Relaxed surfaces of BiAsAl2O6 (P-1)

Miller indices refer to the conventional cell with roughly a = 9.7 Å, b = 4.8 Å, c = 7.3 Å, alpha = 70.6°, beta = 90.0°, gamma = 120.0°. A slab's termination, or an adsorbate's site, needn't be the most stable one. Unless it was free, the lattice is the bulk crystal's, which may come from another functional.

A (001) slab (8 Al, 4 As, 4 Bi and 24 O atoms), relaxed in r2SCAN:
40
Lattice="4.8537 0 0 -0.0013 8.4545 0 0 0 25.4566" pbc="T T F"
Bi 3.627 1.264 7.264
As 1.2 5.505 7.608
O 1.795 1.267 8.266
O 4.469 2.852 8.289
O 4.468 8.144 8.308
O 2.03 4.114 8.411
O 4.47 5.503 8.449
O 2.028 6.887 8.427
Al 1.155 2.685 9.339
Al 3.645 4.098 9.426
Al 3.644 6.901 9.443
Al 1.153 8.31 9.357
O 0.34 1.274 10.337
O 2.77 2.656 10.349
O 2.768 8.348 10.37
O 0.327 3.908 10.477
O 2.995 5.495 10.504
O 0.327 7.085 10.505
As 3.602 1.286 11.156
Bi 1.17 5.478 11.541
Bi 1.197 0.432 13.916
As 3.618 4.624 14.301
O 4.225 0.414 14.953
O 2.04 2.002 14.98
O 2.039 7.279 14.952
O 4.45 3.254 15.107
O 2.027 4.635 15.12
O 4.451 6.016 15.087
Al 3.576 1.811 16.031
Al 3.575 7.463 16.014
Al 1.212 3.225 16.117
Al 1.212 6.054 16.1
O 2.751 0.407 17.008
O 0.338 1.796 17.046
O 0.338 7.477 17.03
O 2.752 6.221 17.149
O 2.752 3.057 17.168
O 0.572 4.643 17.191
As 1.167 0.405 17.849
Bi 3.594 4.646 18.192
